Relaxed crystal structures

SmThN2 (R-3m), relaxed in r2SCAN:
{"group": "R-3m", "cell": {"a": 3.627, "c": 17.644}, "sites": [["Sm", "3a", 0, 0, 0], ["Th", "3b", 0, 0, 0.5], ["N", "6c", 0, 0, 0.2475]]}

SmThN2 (R-3m), relaxed in PBEsol:
{"group": "R-3m", "cell": {"a": 3.597, "c": 17.509}, "sites": [["Sm", "3a", 0, 0, 0], ["Th", "3b", 0, 0, 0.5], ["N", "6c", 0, 0, 0.2476]]}

TiVN2 (R-3m), relaxed in PBEsol:
{"group": "R-3m", "cell": {"a": 2.93, "c": 14.284}, "sites": [["V", "3a", 0, 0, 0], ["Ti", "3b", 0, 0, 0.5], ["N", "6c", 0, 0, 0.2513]]}
